Relaxed crystal structures

PbSnF4 (P4/mmm), relaxed in r2SCAN:
{"group": "P4/mmm", "cell": {"a": 4.153, "c": 5.871}, "sites": [["Pb", "1a", 0, 0, 0], ["Sn", "1d", 0.5, 0.5, 0.5], ["F", "4i", 0, 0.5, 0.2546]]}

TlSnF3 (R3c), relaxed in r2SCAN:
{"group": "R3c", "cell": {"a": 6.953, "c": 14.706}, "sites": [["Tl", "6a", 0, 0, 0.265], ["Sn", "6a", 0, 0, 1.0128], ["F", "18b", 0.9904, 0.7648, 0.9231]]}

SnF2 (Pbcn), relaxed in r2SCAN:
{"group": "Pbcn", "cell": {"a": 4.999, "b": 10.547, "c": 5.145}, "sites": [["Sn", "4c", 0, 0.155, 0.25], ["F", "8d", 0.2184, 0.2984, 0.4208]]}

SnF2 (Pbcn), relaxed in r2SCAN:
{"group": "Pbcn", "cell": {"a": 7.426, "b": 5.246, "c": 5.384}, "sites": [["Sn", "4c", 0, 0.2277, 0.25], ["F", "8d", 0.1514, 0.0727, 0.588]]}

CdSnF4 (Pnna), relaxed in PBEsol:
{"group": "Pnna", "cell": {"a": 5.6, "b": 11.851, "c": 5.47}, "sites": [["Sn", "4c", 0.25, 0, 0.2477], ["Cd", "4d", 0.728, 0.25, 0.25], ["F", "8e", 0.4985, 0.3397, -0.0332], ["F", "8e", 0.5739, 0.0996, 0.052]]}

CdSnF4 (C2/c), relaxed in PBEsol:
{"group": "I2/a", "cell": {"a": 5.8, "b": 11.519, "c": 5.576, "beta": 96.02}, "sites": [["Sn", "4e", 0.25, 0.6128, 0], ["Cd", "4e", 0.25, 0.1536, 0], ["F", "8f", 0.4863, 0.2255, 0.7439], ["F", "8f", 0.4179, 0.4722, 0.7619]]}

CdSnF4 (C2/c), relaxed in PBEsol:
{"group": "C2/c", "cell": {"a": 13.212, "b": 5.35, "c": 5.546, "beta": 112.67}, "sites": [["Cd", "4c", 0.25, 0.25, 0], ["Sn", "4e", 0, 0.2561, 0.25], ["F", "8f", 0.1744, 0.0834, 0.6099], ["F", "8f", 0.0906, 0.4222, 0.993]]}

ZnSnF4 (C2/c), relaxed in PBEsol:
{"group": "C2/c", "cell": {"a": 12.339, "b": 5.01, "c": 5.42, "beta": 108.52}, "sites": [["Zn", "4c", 0.25, 0.25, 0], ["Sn", "4e", 0, 0.2374, 0.25], ["F", "8f", 0.1849, 0.056, 0.6593], ["F", "8f", 0.0935, 0.4197, 0.9679]]}

ZnSnF4 (C2/c), relaxed in r2SCAN:
{"group": "C2/c", "cell": {"a": 12.462, "b": 4.992, "c": 5.411, "beta": 108.2}, "sites": [["Zn", "4c", 0.25, 0.25, 0], ["Sn", "4e", 0, 0.242, 0.25], ["F", "8f", 0.1896, 0.0594, 0.6593], ["F", "8f", 0.0923, 0.4207, 0.966]]}
